Relaxed structures: I4/mcm Zr2Si(101) on Fd-3m LiGa(100)

4 cells of Zr2Si(101) on 6 of LiGa(100), with [10-1] along [011]; the film is strained by +2.5% and −1.6% in the plane and +0.2% along its normal. The learned potential PET-MAD placed the film on the substrate, for up to three pairs of terminations. DFT then relaxed up to 6 Å on each side of the interface, with the rest of the substrate held and the rest of the film rigid, and the same atoms of each slab alone.

The interface (48 Ga, 48 Li, 24 Si and 48 Zr atoms), relaxed in r2SCAN+rVV10:
168
Lattice="8.682 0 0 0 13.023 0 0 0 38.4" pbc="T T F"
Li 2.176 4.336 7.199
Li 6.517 4.336 7.199
Li 2.176 8.677 7.199
Li 6.517 8.677 7.199
Li 2.176 13.018 7.199
Li 6.517 13.018 7.199
Ga 0 2.173 7.617
Ga 4.341 2.173 7.617
Ga 0 6.514 7.617
Ga 4.341 6.514 7.617
Ga 0 10.855 7.617
Ga 4.341 10.855 7.617
Ga 0.002 0 9.117
Ga 4.343 0 9.117
Ga 0.002 4.341 9.117
Ga 4.343 4.341 9.117
Ga 0.002 8.682 9.117
Ga 4.343 8.682 9.117
Li 2.172 2.171 9.165
Li 6.513 2.171 9.165
Li 2.172 6.512 9.165
Li 6.513 6.512 9.165
Li 2.172 10.853 9.165
Li 6.513 10.853 9.165
Ga 2.171 -0.001 10.738
Ga 6.512 -0.001 10.738
Li 0.003 2.172 10.709
Li 4.344 2.172 10.709
Ga 2.171 4.34 10.738
Ga 6.512 4.34 10.738
Li 0.003 6.513 10.709
Li 4.344 6.513 10.709
Ga 2.171 8.681 10.738
Ga 6.512 8.681 10.738
Li 0.003 10.854 10.709
Li 4.344 10.854 10.709
Li 0.001 0.001 12.271
Li 4.342 0.001 12.271
Ga 2.171 2.17 12.289
Ga 6.512 2.17 12.289
Li 0.001 4.342 12.271
Li 4.342 4.342 12.271
Ga 2.171 6.511 12.289
Ga 6.512 6.511 12.289
Li 0.001 8.683 12.271
Li 4.342 8.683 12.271
Ga 2.171 10.852 12.289
Ga 6.512 10.852 12.289
Li 2.153 0.054 13.843
Ga 0.019 2.159 13.829
Ga 4.374 6.473 13.842
Li 2.152 8.681 13.816
Li 6.549 8.657 13.784
Ga 4.327 10.884 13.814
Ga 8.639 10.862 13.804
Li 6.474 0.038 13.869
Ga 4.352 2.194 13.936
Li 2.208 4.252 13.9
Li 6.5 4.322 13.863
Ga 8.663 6.494 13.854
Ga 4.393 8.692 15.227
Li 2.199 6.441 15.323
Ga 8.653 8.711 15.334
Li 6.449 10.831 15.336
Li 2.085 10.91 15.316
Ga 4.258 0.031 15.442
Ga 8.636 0.011 15.421
Ga 8.653 4.251 15.433
Li 6.501 6.486 15.449
Li 6.752 2.229 15.541
Li 2.111 2.076 15.626
Ga 4.394 4.343 15.564
Li 8.623 6.441 16.733
Ga 2.232 8.707 16.706
Li 4.199 10.659 16.785
Li 4.429 6.717 16.858
Li 8.57 10.815 16.885
Ga 6.466 13.008 16.867
Ga 2.052 4.3 16.993
Ga 6.462 8.79 17.014
Ga 1.935 12.868 17.103
Li 4.882 2.251 17.273
Ga 6.7 4.334 17.32
Ga 2.17 6.605 18.022
Li 8.364 1.523 18.083
Li 4.278 12.839 18.139
Ga 2.211 2.119 18.338
Li 0.236 8.428 18.437
Ga 6.241 11.035 18.351
Li 4.299 4.649 18.479
Ga 6.503 6.776 18.539
Ga 2.084 10.608 18.472
Li 8.654 5.01 19.078
Li 3.96 8.274 19.102
Li 8.421 11.584 19.426
Ga 4.197 1.755 19.773
Zr 2.242 12.811 20.249
Zr 6.64 3.016 20.268
Zr 6.607 9.258 20.303
Zr 2.311 6.073 20.56
Si 3.955 10.518 20.556
Si 8.297 0.759 20.73
Si 8.34 7.14 20.69
Si 4.044 3.957 20.878
Zr 5.736 12.662 20.881
Zr 1.409 2.884 21.051
Zr 5.673 6.15 21.124
Zr 1.362 9.406 21.057
Zr 3.965 8.25 22.336
Zr 8.335 4.932 22.372
Zr 8.341 11.477 22.377
Zr 3.995 1.693 22.507
Si 1.32 0.694 22.727
Si 5.695 10.479 22.661
Si 5.69 3.924 22.765
Si 1.325 7.221 22.809
Zr 7.361 1.716 23.13
Zr 7.344 8.215 23.108
Zr 3.018 11.485 23.052
Zr 3.015 4.957 23.207
Zr 1.336 2.9 24.436
Zr 5.68 6.178 24.436
Zr 1.319 9.459 24.413
Zr 5.675 12.686 24.402
Si 3.02 0.662 24.838
Si 7.385 3.943 24.825
Si 3.021 7.229 24.82
Si 7.358 10.46 24.797
Zr 4.73 2.913 25.229
Zr 0.374 6.179 25.212
Zr 4.722 9.451 25.169
Zr 0.37 12.681 25.185
Zr 7.367 1.697 26.502
Zr 3.026 4.953 26.502
Zr 7.367 8.209 26.502
Zr 3.026 11.465 26.502
Si 4.729 0.666 26.885
Si 0.388 3.922 26.885
Si 4.729 7.177 26.885
Si 0.388 10.433 26.885
Zr 2.09 1.698 27.264
Zr 6.431 4.954 27.264
Zr 2.09 8.21 27.264
Zr 6.431 11.466 27.264
Zr 4.734 2.905 28.587
Zr 0.393 6.161 28.587
Zr 4.734 9.417 28.587
Zr 0.393 12.673 28.587
Si 6.419 0.672 28.934
Si 2.078 3.928 28.934
Si 6.419 7.184 28.934
Si 2.078 10.44 28.934
Zr 8.105 2.921 29.356
Zr 3.764 6.177 29.356
Zr 8.105 9.433 29.356
Zr 3.764 12.689 29.356
Zr 1.98 1.725 30.571
Zr 6.322 4.981 30.571
Zr 1.98 8.237 30.571
Zr 6.322 11.493 30.571
Si 8.065 0.628 31.049
Si 3.724 3.883 31.049
Si 8.065 7.139 31.049
Si 3.724 10.395 31.049
Zr 5.47 1.709 31.257
Zr 1.129 4.965 31.257
Zr 5.47 8.22 31.257
Zr 1.129 11.476 31.257

The strained slab of I4/mcm Zr2Si(101) alone (24 Si and 48 Zr atoms), relaxed in r2SCAN+rVV10:
72
Lattice="8.682 0 0 0 13.023 0 0 0 24" pbc="T T F"
Zr 6.61 2.932 6.595
Zr 2.269 6.187 6.596
Zr 6.61 9.443 6.595
Zr 2.268 12.699 6.595
Si 8.329 0.726 6.813
Si 3.988 3.982 6.813
Si 8.329 7.237 6.813
Si 3.988 10.493 6.813
Zr 1.376 2.916 7.28
Zr 5.717 6.172 7.28
Zr 1.376 9.428 7.28
Zr 5.717 12.683 7.28
Zr 3.955 1.697 8.479
Zr 8.296 4.952 8.479
Zr 3.955 8.208 8.479
Zr 8.296 11.464 8.479
Si 1.289 0.707 8.912
Si 5.63 3.963 8.912
Si 1.289 7.219 8.912
Si 5.63 10.474 8.912
Zr 7.313 1.73 9.272
Zr 2.972 4.985 9.272
Zr 7.314 8.241 9.272
Zr 2.973 11.497 9.272
Zr 1.301 2.933 10.581
Zr 5.642 6.189 10.582
Zr 1.301 9.445 10.582
Zr 5.642 12.701 10.582
Si 2.994 0.712 10.958
Si 7.335 3.968 10.958
Si 2.994 7.224 10.958
Si 7.335 10.48 10.958
Zr 4.698 2.939 11.354
Zr 0.357 6.195 11.355
Zr 4.699 9.451 11.354
Zr 0.357 12.707 11.354
Zr 7.337 1.712 12.65
Zr 2.996 4.968 12.65
Zr 7.337 8.223 12.65
Zr 2.996 11.479 12.65
Si 4.698 0.68 13.034
Si 0.357 3.936 13.034
Si 4.698 7.192 13.034
Si 0.357 10.448 13.034
Zr 2.059 1.713 13.413
Zr 6.4 4.968 13.413
Zr 2.059 8.224 13.413
Zr 6.4 11.48 13.413
Zr 4.703 2.92 14.736
Zr 0.362 6.176 14.736
Zr 4.703 9.431 14.736
Zr 0.362 12.687 14.736
Si 6.388 0.687 15.083
Si 2.047 3.943 15.083
Si 6.388 7.198 15.083
Si 2.047 10.454 15.083
Zr 8.075 2.936 15.504
Zr 3.734 6.192 15.504
Zr 8.075 9.447 15.504
Zr 3.734 12.703 15.504
Zr 1.95 1.74 16.72
Zr 6.291 4.996 16.72
Zr 1.95 8.251 16.72
Zr 6.291 11.507 16.72
Si 8.034 0.642 17.197
Si 3.693 3.898 17.197
Si 8.034 7.154 17.197
Si 3.693 10.409 17.197
Zr 5.44 1.724 17.406
Zr 1.099 4.979 17.406
Zr 5.44 8.235 17.406
Zr 1.099 11.491 17.406
